Relaxed structures from a DFT study of B on Ga's site next to interstitial N in GaN (P63mc)

They can include metastable forms and reference structures, such as a clean host or a free molecule. Learned potentials proposed many of the starting structures, and made any amorphous part.

A periodic cell (BGa149N151, charge +1, net moment 2 μB), relaxed in r2SCAN:
301
Lattice="15.919 0 0 -7.9595 13.7863 0 0 0 15.5531" pbc="T T T"
Ga 3.181 1.839 0.001
Ga 6.36 1.845 -0.001
Ga 12.735 1.834 -0.001
Ga -1.587 4.592 -0.001
Ga 4.784 4.61 0.006
Ga 0.003 7.354 0
Ga 3.191 7.356 0.004
Ga 6.405 7.378 0.034
Ga 1.581 10.121 0
Ga 7.956 10.064 0.034
Ga -6.376 12.852 0.006
Ga -3.194 12.87 -0.001
Ga -0.014 12.875 0
Ga 3.169 12.871 0
Ga 6.368 12.859 0.004
N 5.402 9.748 1.758
N 0.002 1.835 1.949
N 9.518 1.872 1.949
N 1.595 4.595 1.949
N 9.591 7.33 1.947
N -1.638 10.121 1.949
N 3.171 1.845 1.956
N 12.733 1.834 1.956
N 6.347 1.86 1.953
N -1.586 4.592 1.954
N 7.948 4.625 1.951
N 11.15 4.586 1.951
N 4.791 4.666 1.96
N -3.173 7.351 1.951
N 0.003 7.357 1.956
N 3.183 7.377 1.961
N 6.473 7.545 2.037
N 7.845 9.922 2.037
N -4.807 10.104 1.951
N 1.494 10.136 1.954
N -6.421 12.819 1.96
N -3.213 12.873 1.953
N -0.033 12.886 1.955
N 3.112 12.939 1.954
N 6.346 12.856 1.961
N 4.402 10.325 2.286
Ga 1.581 0.898 2.591
Ga 4.763 0.926 2.593
Ga 7.936 0.939 2.594
Ga 14.339 0.936 2.596
Ga 11.101 0.986 2.599
Ga 0.005 3.673 2.593
Ga 3.196 3.696 2.591
Ga 6.363 3.699 2.594
Ga 9.541 3.702 2.593
Ga 12.742 3.676 2.594
Ga -1.588 6.428 2.594
Ga 1.583 6.414 2.596
Ga 11.17 6.418 2.594
Ga 4.82 6.523 2.603
Ga 8.001 6.45 2.604
B 6.613 9.049 2.578
Ga 9.557 9.147 2.604
Ga -3.212 9.187 2.593
Ga -0.08 9.193 2.599
Ga -4.798 11.941 2.594
Ga 7.904 11.864 2.603
Ga -1.622 11.958 2.594
Ga 1.545 11.975 2.607
Ga 2.914 9.116 2.697
Ga 4.705 12.218 2.697
N 6.399 9.172 4.213
N 1.588 0.913 4.542
N 4.77 0.922 4.545
N 7.951 0.927 4.547
N 14.327 0.922 4.546
N 0.002 3.675 4.545
N 3.187 3.682 4.542
N 6.367 3.683 4.544
N 9.55 3.683 4.545
N 12.739 3.674 4.546
N -1.588 6.432 4.546
N 1.589 6.431 4.546
N 7.976 6.431 4.546
N 11.156 6.426 4.545
N 4.777 6.45 4.542
N -3.191 9.188 4.545
N 9.562 9.177 4.546
N -4.782 11.945 4.544
N 7.946 11.938 4.542
N -1.603 11.951 4.547
N 11.133 0.931 4.551
N -0.015 9.194 4.551
N 3.137 9.176 4.593
N 1.579 11.955 4.556
N 4.764 11.996 4.593
Ga 6.382 7.38 5.11
Ga 4.799 10.096 5.059
Ga 7.943 10.084 5.11
Ga 0.003 1.84 5.189
Ga 3.179 1.841 5.182
Ga 6.358 1.845 5.187
Ga 9.539 1.85 5.193
Ga 12.733 1.841 5.191
Ga -1.59 4.594 5.188
Ga 1.591 4.592 5.189
Ga 4.779 4.603 5.179
Ga 7.958 4.597 5.188
Ga 11.147 4.592 5.189
Ga 3.177 7.332 5.21
Ga 9.569 7.342 5.189
Ga -3.179 7.351 5.189
Ga -0.004 7.353 5.191
Ga -4.777 10.11 5.188
Ga -1.608 10.114 5.193
Ga 1.555 10.128 5.223
Ga -6.373 12.86 5.179
Ga -3.195 12.871 5.187
Ga -0.02 12.878 5.191
Ga 3.149 12.889 5.223
Ga 6.382 12.883 5.21
N 4.793 10.1 7.047
N -0.001 1.837 7.14
N 3.179 1.841 7.136
N 6.363 1.842 7.139
N 9.548 1.84 7.143
N 12.735 1.836 7.142
N -1.59 4.594 7.14
N 1.592 4.596 7.14
N 4.776 4.599 7.13
N 7.957 4.596 7.137
N 11.145 4.593 7.14
N 3.182 7.348 7.146
N 9.559 7.348 7.133
N -3.181 7.352 7.14
N 0.002 7.354 7.142
N 6.371 7.371 7.078
N -4.777 10.111 7.137
N -1.596 10.112 7.143
N 7.945 10.097 7.078
N -6.371 12.864 7.13
N -3.19 12.869 7.139
N -0.008 12.871 7.142
N 6.37 12.871 7.146
N 1.584 10.117 7.159
N 3.174 12.87 7.159
Ga 3.196 9.196 7.748
Ga 4.777 11.934 7.748
Ga 1.591 0.916 7.777
Ga 4.771 0.922 7.778
Ga 7.953 0.924 7.782
Ga 11.141 0.926 7.788
Ga 14.328 0.922 7.786
Ga 0.001 3.675 7.781
Ga 3.185 3.679 7.777
Ga 6.365 3.679 7.777
Ga 9.55 3.68 7.78
Ga 12.737 3.676 7.78
Ga -1.591 6.432 7.78
Ga 1.59 6.431 7.786
Ga 4.787 6.438 7.755
Ga 7.958 6.44 7.751
Ga 11.148 6.431 7.78
Ga -3.188 9.19 7.78
Ga -0.008 9.189 7.788
Ga 6.365 9.192 7.752
Ga 9.545 9.189 7.751
Ga -4.779 11.948 7.777
Ga 7.961 11.936 7.755
Ga -1.6 11.951 7.782
Ga 1.579 11.955 7.794
N 1.592 0.916 9.731
N 4.774 0.92 9.731
N 7.957 0.921 9.734
N 11.143 0.92 9.737
N 14.328 0.916 9.736
N 0.003 3.674 9.734
N 3.186 3.678 9.731
N 6.367 3.679 9.73
N 9.552 3.677 9.732
N 12.738 3.674 9.732
N -1.589 6.432 9.732
N 1.595 6.434 9.736
N 4.78 6.434 9.71
N 7.962 6.433 9.707
N 11.146 6.432 9.731
N -3.184 9.19 9.732
N -0.001 9.19 9.737
N 3.19 9.194 9.712
N 6.368 9.19 9.709
N 9.553 9.188 9.707
N -4.779 11.947 9.73
N -1.595 11.949 9.734
N 4.776 11.941 9.712
N 7.961 11.944 9.71
N 1.587 11.95 9.741
Ga 6.372 7.343 10.342
Ga 7.97 10.11 10.342
Ga 0.002 1.836 10.372
Ga 3.183 1.839 10.37
Ga 6.364 1.841 10.37
Ga 9.549 1.839 10.372
Ga 12.737 1.838 10.373
Ga -1.59 4.594 10.37
Ga 1.594 4.594 10.372
Ga 4.777 4.6 10.368
Ga 7.96 4.598 10.363
Ga 11.145 4.594 10.369
Ga -3.181 7.351 10.369
Ga 0.001 7.351 10.373
Ga 3.192 7.353 10.356
Ga 9.551 7.353 10.358
Ga -4.778 10.108 10.363
Ga -1.595 10.111 10.372
Ga 1.593 10.109 10.362
Ga 4.777 10.109 10.356
Ga -6.371 12.864 10.368
Ga -3.188 12.868 10.37
Ga -0.006 12.87 10.374
Ga 3.185 12.866 10.362
Ga 6.371 12.86 10.356
N 0.001 1.835 12.327
N 3.181 1.839 12.326
N 6.365 1.841 12.324
N 9.55 1.837 12.325
N 12.738 1.834 12.326
N -1.589 4.593 12.324
N 1.595 4.595 12.327
N 4.777 4.604 12.327
N 7.962 4.596 12.32
N 11.147 4.591 12.321
N 6.377 7.333 12.291
N -3.179 7.351 12.321
N 0.005 7.352 12.326
N 3.194 7.351 12.321
N 9.554 7.351 12.317
N -4.775 10.107 12.32
N -1.592 10.111 12.325
N 1.593 10.109 12.321
N 4.783 10.105 12.323
N 7.981 10.111 12.291
N -6.375 12.861 12.327
N -3.188 12.868 12.324
N -0.003 12.868 12.328
N 3.185 12.866 12.321
N 6.374 12.859 12.321
Ga 3.176 9.185 12.94
Ga 6.406 9.168 12.878
Ga 4.777 11.957 12.94
Ga 1.593 0.914 12.964
Ga 4.774 0.92 12.961
Ga 7.955 0.922 12.962
Ga 11.142 0.922 12.959
Ga 14.33 0.915 12.959
Ga 0.003 3.675 12.96
Ga 3.188 3.678 12.964
Ga 6.369 3.679 12.959
Ga 9.553 3.677 12.957
Ga 12.739 3.674 12.961
Ga -1.588 6.431 12.961
Ga 1.596 6.433 12.959
Ga 4.79 6.44 12.969
Ga 7.966 6.43 12.961
Ga 11.149 6.43 12.954
Ga -3.184 9.188 12.957
Ga -0.003 9.19 12.959
Ga 9.557 9.187 12.961
Ga -4.778 11.945 12.959
Ga -1.597 11.95 12.962
Ga 7.961 11.932 12.969
Ga 1.588 11.95 12.958
N 6.433 9.153 14.813
N 1.59 0.907 14.921
N 4.772 0.921 14.915
N 7.953 0.924 14.916
N 11.142 0.917 14.914
N 14.327 0.905 14.918
N 0.005 3.673 14.915
N 3.193 3.683 14.921
N 6.368 3.684 14.915
N 9.554 3.679 14.912
N 12.742 3.67 14.915
N -1.583 6.431 14.915
N 1.604 6.441 14.918
N 7.966 6.436 14.923
N 11.156 6.426 14.907
N 4.804 6.461 14.943
N -3.185 9.187 14.912
N 0.001 9.193 14.914
N 3.194 9.2 14.925
N 9.553 9.183 14.923
N -4.782 11.944 14.915
N 4.773 11.934 14.925
N 7.949 11.909 14.943
N -1.6 11.95 14.916
N 1.585 11.952 14.918
Ga 4.852 10.065 15.316
Ga 0.002 1.834 15.549
Ga 9.545 1.844 15.548
Ga 1.596 4.596 15.549
Ga 11.15 4.59 15.55
Ga -3.176 7.349 15.55
Ga -1.6 10.113 15.548
Ga 7.963 4.597 15.551
Ga 9.572 7.34 15.55
Ga -4.775 10.106 15.551

A periodic cell (BGa149N151, net moment 1 μB), relaxed in r2SCAN:
301
Lattice="15.919 0 0 -7.9595 13.7863 0 0 0 15.5531" pbc="T T T"
Ga 9.574 1.841 0.005
Ga 12.739 1.872 0.032
Ga 1.545 4.491 0.027
Ga -1.619 4.575 0.032
Ga 7.951 4.6 0.001
Ga 11.12 4.608 0.011
Ga -3.175 7.331 0.005
Ga 0.005 7.327 0.009
Ga 3.17 7.328 0.001
Ga 6.36 7.357 0
Ga 9.543 7.357 0.001
Ga -1.57 10.089 -0.001
Ga 1.605 10.102 0.003
Ga 4.79 10.133 0.001
Ga 0.028 12.858 -0.001
Ga 3.209 12.875 0.009
Ga 6.434 12.959 0.027
N 1.039 1.238 0.183
B -0.26 1.988 0.178
N -0.278 1.999 1.831
N 3.21 1.846 1.922
N 6.363 1.837 1.949
N 4.762 4.599 1.948
N -4.778 10.114 1.949
N 7.949 10.12 1.948
N -6.362 12.84 1.922
N -3.178 12.863 1.94
N 9.525 1.846 1.956
N 12.65 1.864 1.974
N 1.564 4.584 1.968
N 7.941 4.603 1.953
N 11.11 4.615 1.962
N -1.657 4.656 1.974
N -3.204 7.372 1.956
N -0.008 7.354 1.961
N 3.173 7.351 1.953
N 6.355 7.359 1.952
N 9.536 7.364 1.953
N -1.59 10.107 1.952
N 1.592 10.11 1.956
N 4.772 10.12 1.953
N 0.003 12.866 1.952
N 3.178 12.873 1.961
N 6.364 12.897 1.968
Ga 1.464 0.993 2.295
Ga 4.768 0.912 2.592
Ga 7.947 0.918 2.596
Ga 11.101 0.923 2.608
Ga 14.242 0.957 2.601
Ga -0.076 3.73 2.601
Ga 3.169 3.673 2.587
Ga 6.353 3.677 2.588
Ga 9.53 3.683 2.598
Ga 12.697 3.698 2.609
Ga 1.583 6.429 2.593
Ga 4.767 6.435 2.592
Ga 7.947 6.441 2.592
Ga 11.127 6.449 2.598
Ga -1.617 6.468 2.608
Ga -3.189 9.202 2.596
Ga 0.002 9.191 2.596
Ga 3.183 9.191 2.592
Ga 6.362 9.198 2.592
Ga 9.544 9.203 2.588
Ga -1.587 11.945 2.588
Ga 1.593 11.946 2.596
Ga -4.774 11.957 2.592
Ga 4.775 11.958 2.593
Ga 7.955 11.962 2.587
N 1.546 0.945 4.407
N 4.764 0.919 4.538
N 7.949 0.92 4.548
N 14.299 0.931 4.547
N -0.025 3.694 4.547
N 3.172 3.681 4.535
N 6.357 3.679 4.541
N 1.584 6.437 4.546
N 4.768 6.435 4.545
N 7.95 6.439 4.546
N -3.19 9.199 4.548
N -0.002 9.193 4.55
N 3.182 9.192 4.546
N 6.362 9.196 4.545
N 9.544 9.199 4.541
N -1.593 11.949 4.541
N 1.589 11.948 4.55
N -4.782 11.958 4.538
N 4.768 11.952 4.546
N 7.949 11.956 4.535
N 11.125 0.921 4.56
N 9.538 3.68 4.552
N 12.716 3.687 4.56
N -1.603 6.448 4.56
N 11.133 6.443 4.552
Ga -0.007 1.842 5.148
Ga 3.137 1.827 5.123
Ga -6.381 12.913 5.123
Ga 6.354 1.841 5.179
Ga 9.537 1.842 5.194
Ga 12.715 1.849 5.195
Ga -1.611 4.607 5.195
Ga 1.578 4.597 5.176
Ga 4.763 4.594 5.18
Ga 7.947 4.6 5.185
Ga 11.127 4.605 5.195
Ga -3.195 7.363 5.194
Ga -0.005 7.355 5.193
Ga 3.177 7.353 5.186
Ga 6.359 7.357 5.184
Ga 9.541 7.361 5.185
Ga -4.785 10.12 5.179
Ga -1.594 10.112 5.185
Ga 1.591 10.11 5.188
Ga 4.771 10.115 5.186
Ga 7.954 10.121 5.18
Ga -3.187 12.869 5.174
Ga -0.003 12.868 5.185
Ga 3.179 12.87 5.193
Ga 6.359 12.878 5.176
N -0.005 1.841 7.116
N 3.172 1.836 7.1
N 6.366 1.84 7.131
N 9.549 1.84 7.146
N 12.728 1.844 7.147
N -1.601 4.598 7.147
N 1.584 4.596 7.131
N 4.769 4.596 7.134
N 7.954 4.598 7.138
N 11.137 4.599 7.149
N -3.187 7.353 7.146
N -0.002 7.35 7.147
N 3.178 7.352 7.142
N 6.362 7.356 7.139
N 9.546 7.356 7.138
N -4.778 10.11 7.131
N -1.59 10.108 7.138
N 1.593 10.109 7.142
N 4.773 10.114 7.142
N 7.956 10.115 7.134
N -6.371 12.878 7.1
N -3.181 12.865 7.125
N 0.002 12.866 7.138
N 3.185 12.87 7.147
N 6.363 12.873 7.131
Ga 4.768 0.921 7.748
Ga -4.781 11.953 7.748
Ga 1.586 0.922 7.755
Ga 7.957 0.918 7.775
Ga 11.143 0.922 7.788
Ga 14.325 0.924 7.768
Ga -0.006 3.675 7.768
Ga 3.174 3.672 7.759
Ga 6.362 3.677 7.771
Ga 9.545 3.679 7.781
Ga 12.73 3.679 7.792
Ga -1.595 6.432 7.788
Ga 1.59 6.428 7.784
Ga 4.771 6.433 7.777
Ga 7.954 6.436 7.776
Ga 11.138 6.437 7.781
Ga -3.185 9.193 7.775
Ga 0.001 9.189 7.78
Ga 3.184 9.19 7.782
Ga 6.365 9.195 7.777
Ga 9.547 9.195 7.771
Ga -1.59 11.947 7.771
Ga 1.594 11.948 7.78
Ga 4.78 11.953 7.784
Ga 7.958 11.958 7.759
N 1.598 0.915 9.716
N 4.788 0.914 9.704
N 7.97 0.916 9.727
N 11.155 0.921 9.744
N 14.331 0.922 9.726
N -0.001 3.671 9.726
N 3.179 3.677 9.72
N 6.367 3.676 9.725
N 9.551 3.677 9.734
N 12.739 3.674 9.749
N -1.588 6.422 9.744
N 1.593 6.419 9.743
N 4.775 6.432 9.731
N 7.958 6.434 9.73
N 11.143 6.433 9.734
N -3.176 9.183 9.727
N 0.008 9.183 9.734
N 3.19 9.187 9.737
N 6.368 9.192 9.731
N 9.551 9.191 9.725
N -4.765 11.94 9.704
N -1.58 11.941 9.724
N 1.602 11.945 9.734
N 4.788 11.954 9.743
N 7.956 11.951 9.72
Ga 3.202 1.836 10.335
Ga -6.357 12.852 10.335
Ga -3.174 12.861 10.345
Ga 0.002 1.836 10.354
Ga 6.377 1.836 10.354
Ga 9.559 1.838 10.371
Ga 12.749 1.835 10.392
Ga -1.583 4.584 10.392
Ga 1.583 4.579 10.386
Ga 4.774 4.592 10.362
Ga 7.958 4.596 10.368
Ga 11.144 4.595 10.375
Ga -3.18 7.345 10.371
Ga 0.004 7.345 10.377
Ga 3.182 7.347 10.376
Ga 6.366 7.353 10.368
Ga 9.55 7.353 10.368
Ga -4.769 10.102 10.354
Ga -1.584 10.103 10.366
Ga 1.597 10.106 10.373
Ga 4.78 10.114 10.376
Ga 7.961 10.113 10.362
Ga 0.009 12.864 10.366
Ga 3.192 12.867 10.377
Ga 6.377 12.883 10.386
N 0.023 1.824 12.31
N 3.224 1.83 12.284
N 6.393 1.836 12.306
N 9.571 1.838 12.324
N 4.775 4.59 12.318
N 7.96 4.596 12.322
N 11.145 4.594 12.327
N -3.174 7.335 12.324
N 0.007 7.338 12.331
N 3.178 7.342 12.332
N 6.366 7.353 12.322
N 9.551 7.351 12.322
N -4.761 10.089 12.306
N -1.578 10.097 12.32
N 1.601 10.105 12.326
N 4.782 10.12 12.332
N 7.964 10.113 12.318
N -6.341 12.836 12.284
N -3.16 12.853 12.3
N 0.018 12.862 12.32
N 3.2 12.868 12.331
N 12.768 1.834 12.356
N -1.572 4.568 12.356
N 1.57 4.559 12.357
N 6.388 12.903 12.357
Ga 1.622 0.901 12.841
Ga 4.812 0.904 12.931
Ga -4.745 11.924 12.931
Ga 7.982 0.914 12.955
Ga 11.164 0.92 12.97
Ga 14.378 0.957 13.042
Ga -0.008 3.613 13.042
Ga 3.188 3.66 12.951
Ga 6.371 3.671 12.955
Ga 9.552 3.676 12.964
Ga 12.732 3.678 12.98
Ga -1.583 6.415 12.97
Ga 1.589 6.406 12.976
Ga 4.776 6.428 12.959
Ga 7.958 6.434 12.96
Ga 11.144 6.433 12.964
Ga -3.169 9.174 12.955
Ga 0.013 9.177 12.964
Ga 3.192 9.186 12.966
Ga 6.372 9.193 12.959
Ga 9.557 9.19 12.955
Ga -1.57 11.935 12.953
Ga 1.61 11.943 12.964
Ga 4.798 11.963 12.976
Ga 7.976 11.953 12.951
N 1.858 0.765 14.759
N 4.878 0.885 14.882
N 8.002 0.909 14.908
N 11.174 0.925 14.921
N 3.179 3.645 14.905
N 6.365 3.671 14.91
N 9.541 3.678 14.917
N 12.703 3.695 14.929
N -1.582 6.403 14.921
N 1.577 6.359 14.931
N 4.772 6.427 14.912
N 7.953 6.437 14.914
N 11.136 6.441 14.917
N -3.154 9.159 14.908
N 0.021 9.167 14.917
N 3.198 9.182 14.92
N 6.371 9.197 14.912
N 9.554 9.196 14.91
N -4.695 11.877 14.882
N -1.552 11.925 14.906
N 1.623 11.942 14.917
N 4.832 11.998 14.931
N 7.984 11.967 14.905
N 14.465 1.098 15.042
N -0.086 3.467 15.042
Ga 3.362 1.839 15.549
Ga 4.77 4.595 15.55
Ga 7.957 10.115 15.55
Ga -6.28 12.712 15.549
Ga -3.138 12.84 15.543
Ga 6.427 1.833 15.551
Ga -4.742 10.061 15.551

A periodic cell (BGa149N151, charge -1), relaxed in r2SCAN:
301
Lattice="15.919 0 0 -7.9595 13.7863 0 0 0 15.5531" pbc="T T T"
Ga 6.417 1.831 0
Ga 9.571 1.841 0.005
Ga 12.741 1.871 0.026
Ga 1.535 4.47 0.024
Ga -1.618 4.573 0.026
Ga 7.947 4.6 0.001
Ga 11.118 4.61 0.012
Ga -3.177 7.333 0.005
Ga 0.004 7.324 0.008
Ga 3.167 7.325 0
Ga 6.357 7.358 0
Ga 9.541 7.361 0.001
Ga -4.745 10.071 0
Ga -1.574 10.091 -0.001
Ga 1.605 10.102 0.003
Ga 4.792 10.138 0
Ga 0.025 12.86 -0.001
Ga 3.211 12.878 0.008
Ga 6.448 12.979 0.024
B -0.213 1.961 0.209
N 1.036 1.24 0.264
N -0.31 2.017 1.848
N 3.241 1.847 1.924
N 4.764 4.601 1.949
N 7.948 10.117 1.949
N -6.347 12.813 1.924
N -3.17 12.859 1.941
N 6.375 1.838 1.952
N 9.525 1.847 1.957
N 12.641 1.864 1.972
N 1.566 4.582 1.968
N 7.941 4.604 1.955
N 11.108 4.616 1.964
N -1.662 4.664 1.972
N -3.205 7.371 1.957
N -0.007 7.354 1.961
N 3.174 7.351 1.953
N 6.355 7.36 1.953
N 9.535 7.364 1.955
N -4.772 10.103 1.952
N -1.587 10.105 1.953
N 1.593 10.109 1.956
N 4.772 10.119 1.953
N 0.007 12.865 1.953
N 3.179 12.872 1.961
N 6.366 12.896 1.968
Ga 1.463 0.993 2.2
Ga 4.773 0.912 2.587
Ga 7.95 0.918 2.596
Ga 11.1 0.924 2.606
Ga 14.239 0.957 2.598
Ga -0.077 3.733 2.598
Ga 3.171 3.659 2.58
Ga 6.352 3.675 2.586
Ga 9.529 3.683 2.597
Ga 12.7 3.697 2.604
Ga 1.584 6.423 2.589
Ga 4.766 6.433 2.59
Ga 7.946 6.441 2.592
Ga 11.126 6.449 2.597
Ga -1.618 6.468 2.606
Ga -3.188 9.2 2.596
Ga 0.003 9.189 2.595
Ga 3.185 9.19 2.59
Ga 6.364 9.199 2.59
Ga 9.545 9.205 2.586
Ga -1.587 11.945 2.586
Ga 1.595 11.946 2.595
Ga -4.771 11.953 2.587
Ga 4.781 11.96 2.589
Ga 7.967 11.968 2.58
N 1.549 0.944 4.405
N 4.77 0.917 4.54
N 14.296 0.93 4.549
N -0.025 3.698 4.549
N 3.173 3.682 4.534
N 6.358 3.678 4.542
N 1.585 6.437 4.546
N 4.769 6.435 4.546
N 7.951 6.439 4.547
N 3.183 9.191 4.547
N 6.363 9.196 4.546
N 9.544 9.198 4.542
N -1.589 11.946 4.541
N -4.777 11.954 4.54
N 4.769 11.952 4.546
N 7.949 11.955 4.534
N 7.951 0.919 4.55
N 11.124 0.921 4.56
N 9.538 3.68 4.553
N 12.716 3.687 4.559
N -1.603 6.449 4.56
N 11.133 6.443 4.553
N -3.188 9.198 4.55
N 0 9.192 4.55
N 1.591 11.947 4.55
Ga 0 1.838 5.135
Ga 3.134 1.821 5.111
Ga -6.378 12.919 5.111
Ga 6.353 1.839 5.178
Ga 9.538 1.842 5.194
Ga 12.717 1.848 5.194
Ga -1.61 4.606 5.194
Ga 1.579 4.594 5.173
Ga 4.761 4.591 5.177
Ga 7.946 4.599 5.184
Ga 11.128 4.604 5.193
Ga -3.194 7.362 5.194
Ga -0.004 7.354 5.191
Ga 3.177 7.352 5.185
Ga 6.359 7.358 5.184
Ga 9.541 7.362 5.184
Ga -4.784 10.122 5.178
Ga -1.593 10.111 5.184
Ga 1.592 10.11 5.187
Ga 4.772 10.116 5.185
Ga 7.956 10.124 5.177
Ga -3.186 12.868 5.172
Ga -0.002 12.867 5.184
Ga 3.181 12.87 5.191
Ga 6.362 12.878 5.173
N -0.005 1.841 7.111
N 3.174 1.836 7.096
N 6.368 1.84 7.131
N 9.549 1.841 7.147
N 12.728 1.845 7.147
N -1.602 4.598 7.147
N 1.584 4.596 7.13
N 4.77 4.596 7.133
N 7.954 4.599 7.139
N 11.137 4.599 7.148
N -3.188 7.353 7.147
N -0.001 7.35 7.147
N 3.178 7.353 7.141
N 6.362 7.356 7.139
N 9.545 7.356 7.139
N -4.778 10.108 7.131
N -1.59 10.108 7.139
N 1.593 10.109 7.143
N 4.773 10.114 7.141
N 7.956 10.114 7.133
N -6.37 12.876 7.096
N -3.179 12.864 7.125
N 0.003 12.866 7.139
N 3.185 12.869 7.147
N 6.363 12.873 7.13
Ga 1.586 0.922 7.749
Ga 4.767 0.921 7.745
Ga -4.782 11.955 7.745
Ga 7.956 0.919 7.775
Ga 11.143 0.922 7.787
Ga 14.329 0.925 7.767
Ga -0.005 3.672 7.767
Ga 3.174 3.669 7.756
Ga 6.361 3.677 7.771
Ga 9.545 3.679 7.782
Ga 12.73 3.679 7.791
Ga -1.595 6.432 7.787
Ga 1.59 6.426 7.784
Ga 4.771 6.432 7.776
Ga 7.954 6.437 7.777
Ga 11.137 6.438 7.782
Ga -3.185 9.193 7.775
Ga 0.001 9.188 7.781
Ga 3.185 9.19 7.782
Ga 6.366 9.196 7.776
Ga 9.547 9.196 7.771
Ga -1.591 11.947 7.772
Ga 1.595 11.948 7.781
Ga 4.781 11.954 7.784
Ga 7.961 11.96 7.756
N 1.598 0.915 9.708
N 4.788 0.913 9.7
N 7.969 0.916 9.728
N 11.154 0.921 9.742
N 14.332 0.924 9.724
N -0.002 3.669 9.724
N 3.178 3.678 9.715
N 6.367 3.676 9.724
N 9.55 3.678 9.734
N 12.737 3.675 9.747
N -1.589 6.423 9.742
N 1.593 6.42 9.741
N 4.774 6.433 9.731
N 7.957 6.435 9.73
N 11.142 6.434 9.734
N -3.177 9.184 9.728
N 0.007 9.183 9.735
N 3.189 9.188 9.738
N 6.367 9.192 9.731
N 9.551 9.191 9.724
N -4.765 11.94 9.7
N -1.581 11.942 9.725
N 1.602 11.945 9.735
N 4.787 11.954 9.741
N 7.955 11.952 9.715
Ga 3.2 1.835 10.336
Ga -6.357 12.855 10.336
Ga -3.177 12.863 10.349
Ga 0.008 1.834 10.364
Ga 6.373 1.835 10.356
Ga 9.558 1.838 10.373
Ga 12.751 1.836 10.392
Ga -1.583 4.583 10.392
Ga 1.582 4.577 10.386
Ga 4.771 4.591 10.363
Ga 7.956 4.596 10.37
Ga 11.143 4.595 10.376
Ga -3.181 7.346 10.373
Ga 0.003 7.344 10.379
Ga 3.181 7.346 10.378
Ga 6.365 7.354 10.369
Ga 9.55 7.355 10.37
Ga -4.77 10.106 10.356
Ga -1.586 10.104 10.369
Ga 1.597 10.107 10.375
Ga 4.78 10.115 10.378
Ga 7.961 10.116 10.363
Ga 0.008 12.864 10.369
Ga 3.193 12.868 10.379
Ga 6.378 12.885 10.386
N 0.029 1.821 12.315
N 3.225 1.832 12.274
N 6.392 1.836 12.306
N 9.569 1.839 12.324
N 12.765 1.836 12.35
N -1.576 4.57 12.35
N 4.774 4.591 12.316
N 7.958 4.597 12.322
N 11.141 4.596 12.327
N -3.176 7.337 12.324
N 0.006 7.339 12.331
N 3.177 7.342 12.333
N 6.364 7.354 12.323
N 9.55 7.353 12.322
N -4.762 10.09 12.306
N -1.579 10.098 12.321
N 1.6 10.105 12.327
N 4.781 10.121 12.333
N 7.962 10.113 12.316
N -6.342 12.834 12.274
N -3.163 12.855 12.301
N 0.017 12.862 12.321
N 3.199 12.869 12.331
N 1.569 4.561 12.351
N 6.385 12.904 12.351
Ga 1.629 0.898 12.884
Ga 4.804 0.908 12.945
Ga -4.752 11.929 12.945
Ga 7.978 0.916 12.959
Ga 11.164 0.922 12.971
Ga 3.184 3.655 12.953
Ga 6.367 3.67 12.957
Ga 9.55 3.677 12.966
Ga 12.731 3.679 12.981
Ga -1.585 6.414 12.971
Ga 1.588 6.402 12.981
Ga 4.774 6.427 12.962
Ga 7.957 6.435 12.962
Ga 11.142 6.434 12.966
Ga -3.172 9.176 12.959
Ga 0.011 9.177 12.966
Ga 3.191 9.186 12.969
Ga 6.373 9.195 12.962
Ga 9.556 9.194 12.957
Ga -1.575 11.938 12.957
Ga 1.609 11.945 12.966
Ga 4.801 11.967 12.981
Ga 7.977 11.958 12.953
Ga 14.378 0.96 13.052
Ga -0.011 3.612 13.052
N 1.914 0.733 14.753
N 4.883 0.891 14.888
N 8.001 0.911 14.909
N 11.166 0.927 14.92
N 3.178 3.655 14.9
N 6.364 3.673 14.911
N 9.538 3.68 14.918
N 12.695 3.699 14.928
N -1.587 6.41 14.92
N 1.576 6.359 14.933
N 4.772 6.427 14.913
N 7.951 6.438 14.915
N 11.133 6.443 14.918
N -3.156 9.159 14.909
N 0.02 9.168 14.919
N 3.198 9.182 14.922
N 6.371 9.197 14.913
N 9.552 9.195 14.911
N -4.698 11.869 14.888
N -1.553 11.925 14.908
N 1.622 11.942 14.919
N 4.832 11.999 14.933
N 7.975 11.963 14.9
N 14.441 1.098 15.031
N -0.099 3.488 15.031
Ga 3.295 1.826 15.528
Ga 4.762 4.588 15.55
Ga 7.959 10.126 15.55
Ga -6.302 12.776 15.528
Ga -3.15 12.847 15.539
